Relaxed structures: P-4m2 AlInP2(001) [zincblende (100)] on P4/nmm BiOF(001)

4 cells of AlInP2(001) on 5 of BiOF(001), with [010] along [120]; the film is strained by +4.2% and +4.2% in the plane and −4.7% along its normal. The learned potential PET-MAD placed the film on the substrate, for up to three pairs of terminations. DFT then relaxed up to 6 Å on each side of the interface, with the rest of the substrate held and the rest of the film rigid, and the same atoms of each slab alone.

The interface (16 Al, 30 Bi, 30 F, 16 In, 30 O and 32 P atoms), relaxed in r2SCAN+rVV10:
154
Lattice="3.7289 7.4578 0 -7.4578 3.7289 0 0 0 51.84" pbc="T T F"
F -5.457 3.902 6.727
F -1.728 3.902 6.727
F -5.457 7.631 6.727
F -1.728 7.631 6.727
F 2.001 7.631 6.727
Bi -0.102 1.746 7.551
Bi -3.831 5.475 7.551
Bi -0.102 5.475 7.551
Bi -3.831 9.204 7.551
Bi -0.102 9.204 7.551
O -1.885 1.847 8.859
O -3.744 3.707 8.858
O -0.016 3.707 8.858
O -5.613 5.576 8.859
O -1.885 5.576 8.859
O 1.844 5.576 8.859
O -3.744 7.436 8.858
O -0.016 7.436 8.858
O 3.713 7.435 8.858
O -1.885 9.305 8.859
Bi -5.639 3.669 10.147
Bi -1.91 3.669 10.147
Bi 1.819 3.669 10.147
Bi -1.91 7.398 10.147
Bi 1.819 7.398 10.147
F -3.68 1.938 11.02
F 0.049 1.938 11.02
F -3.68 5.666 11.02
F 0.049 5.666 11.02
F -3.68 9.395 11.02
F -5.593 3.729 12.9
F -1.864 3.729 12.9
F 1.864 3.729 12.9
F -1.864 7.458 12.9
F 1.864 7.458 12.9
Bi -3.729 1.864 13.75
Bi 0 1.864 13.75
Bi -3.729 5.593 13.75
Bi 0 5.593 13.75
Bi -3.729 9.322 13.75
O 0 0 15.048
O -1.864 1.864 15.048
O -3.729 3.729 15.048
O 0 3.729 15.048
O -5.593 5.593 15.048
O -1.864 5.593 15.048
O 1.864 5.593 15.048
O -3.729 7.458 15.048
O 0 7.458 15.048
O -1.864 9.322 15.048
Bi -5.593 3.729 16.345
Bi -1.864 3.729 16.345
Bi 1.864 3.729 16.345
Bi -1.864 7.458 16.345
Bi 1.864 7.458 16.345
F -3.729 1.864 17.195
F 0 1.864 17.195
F -3.729 5.593 17.195
F 0 5.593 17.195
F -3.729 9.322 17.195
F -1.898 3.728 19.094
F -5.591 3.788 19.118
F -5.461 7.317 19.088
F -2.06 7.45 19.066
F 1.973 7.615 19.054
Bi -0.026 1.822 19.946
Bi -0.066 5.577 19.906
Bi -3.665 9.29 19.918
Bi -3.678 1.955 19.971
Bi -3.809 5.611 19.976
O 1.843 5.552 21.084
O -0.018 7.483 21.082
O -1.853 1.901 21.244
O 0.002 3.723 21.214
O -1.881 5.615 21.194
O -3.734 11.17 21.229
O -3.727 7.467 21.281
O -1.848 9.355 21.262
O -3.745 3.751 21.387
O -5.621 5.591 21.388
Bi 1.841 3.862 22.49
Bi -1.789 7.417 22.493
Bi 1.84 7.367 22.505
Bi -5.698 3.714 22.602
Bi -1.844 3.765 22.568
F -0.02 5.629 23.096
F -4.065 9.396 23.206
F -3.261 5.87 23.517
F -0.269 1.365 23.583
F -3.195 1.945 23.657
In -1.795 1.499 25.468
In -3.607 6.828 25.671
P 0.982 6.77 25.932
P -2.534 8.989 25.913
P -0.747 3.596 26.023
P -4.806 4.786 26.06
Al 2.922 6.046 27.216
Al -0.794 7.88 27.243
Al 0.967 2.332 27.3
Al -2.735 4.16 27.319
P 0.061 0.445 28.521
P -3.642 2.283 28.536
P 1.975 4.189 28.5
P -1.794 6.056 28.521
In -1.781 1.369 30.019
In -5.518 3.246 29.995
In 0.092 5.106 29.99
In -3.649 6.982 30.014
P -0.849 3.243 31.492
P -4.578 5.108 31.492
P 1.015 6.972 31.492
P -2.714 8.837 31.492
Al 1.016 2.312 32.721
Al -2.713 4.176 32.721
Al 2.88 6.041 32.721
Al -0.849 7.905 32.721
P 0.081 0.448 33.949
P -3.648 2.313 33.949
P 1.946 4.177 33.949
P -1.783 6.042 33.949
In -1.784 1.38 35.43
In -5.513 3.245 35.43
In 0.081 5.109 35.43
In -3.648 6.973 35.43
P -0.849 3.243 36.91
P -4.578 5.108 36.91
P 1.015 6.972 36.91
P -2.714 8.837 36.91
Al 1.016 2.312 38.139
Al -2.713 4.176 38.139
Al 2.88 6.041 38.139
Al -0.849 7.905 38.139
P 0.081 0.448 39.367
P -3.648 2.313 39.367
P 1.946 4.177 39.367
P -1.783 6.042 39.367
In -1.784 1.38 40.849
In -5.513 3.245 40.849
In 0.081 5.109 40.849
In -3.648 6.973 40.849
P -0.844 3.255 42.327
P -4.584 5.098 42.327
P 1.009 6.963 42.327
P -2.708 8.848 42.327
Al 1.016 2.314 43.582
Al -2.713 4.179 43.582
Al 2.881 6.044 43.582
Al -0.849 7.907 43.582
P -0.167 0.576 44.88
P -3.392 2.191 44.881
P -2.031 6.169 44.88
P -5.257 7.784 44.881
In -5.513 3.239 45.118
In 0.081 5.103 45.118

The strained slab of P-4m2 AlInP2(001) [zincblende (100)] alone (16 Al, 16 In and 32 P atoms), relaxed in r2SCAN+rVV10:
64
Lattice="3.7289 7.4578 0 -7.4578 3.7289 0 0 0 33.6" pbc="T T F"
In -1.792 1.395 7.061
In -3.655 6.988 7.059
P -0.73 3.519 7.334
P -4.718 4.865 7.331
P 0.875 6.729 7.333
P -2.594 9.112 7.331
Al 1.006 2.327 8.634
Al -2.726 4.192 8.634
Al 2.869 6.056 8.634
Al -0.86 7.921 8.634
P 0.063 0.467 9.892
P -3.647 2.323 9.892
P 1.946 4.187 9.892
P -1.801 6.061 9.892
In -1.792 1.394 11.385
In -5.521 3.259 11.369
In 0.072 5.123 11.369
In -3.657 6.987 11.384
P -0.859 3.258 12.862
P -4.588 5.122 12.862
P 1.006 6.987 12.862
P -2.723 8.851 12.862
Al 1.006 2.326 14.091
Al -2.723 4.19 14.091
Al 2.871 6.055 14.091
Al -0.858 7.919 14.091
P 0.072 0.462 15.319
P -3.657 2.327 15.319
P 1.937 4.191 15.319
P -1.792 6.056 15.319
In -1.793 1.394 16.8
In -5.522 3.259 16.8
In 0.072 5.123 16.8
In -3.657 6.988 16.8
P -0.859 3.258 18.28
P -4.588 5.122 18.28
P 1.006 6.987 18.28
P -2.723 8.851 18.28
Al 1.006 2.326 19.509
Al -2.723 4.19 19.509
Al 2.871 6.055 19.509
Al -0.858 7.919 19.509
P 0.072 0.462 20.737
P -3.657 2.327 20.737
P 1.937 4.191 20.737
P -1.792 6.056 20.737
In -1.793 1.394 22.218
In -5.522 3.259 22.218
In 0.072 5.123 22.218
In -3.657 6.988 22.218
P -0.853 3.269 23.697
P -4.593 5.113 23.697
P 1 6.977 23.697
P -2.717 8.863 23.697
Al 1.006 2.328 24.952
Al -2.722 4.194 24.952
Al 2.871 6.058 24.952
Al -0.858 7.921 24.952
P -0.176 0.59 26.25
P -3.401 2.205 26.251
P -2.041 6.183 26.25
P -5.266 7.798 26.251
In -5.522 3.253 26.488
In 0.071 5.117 26.488
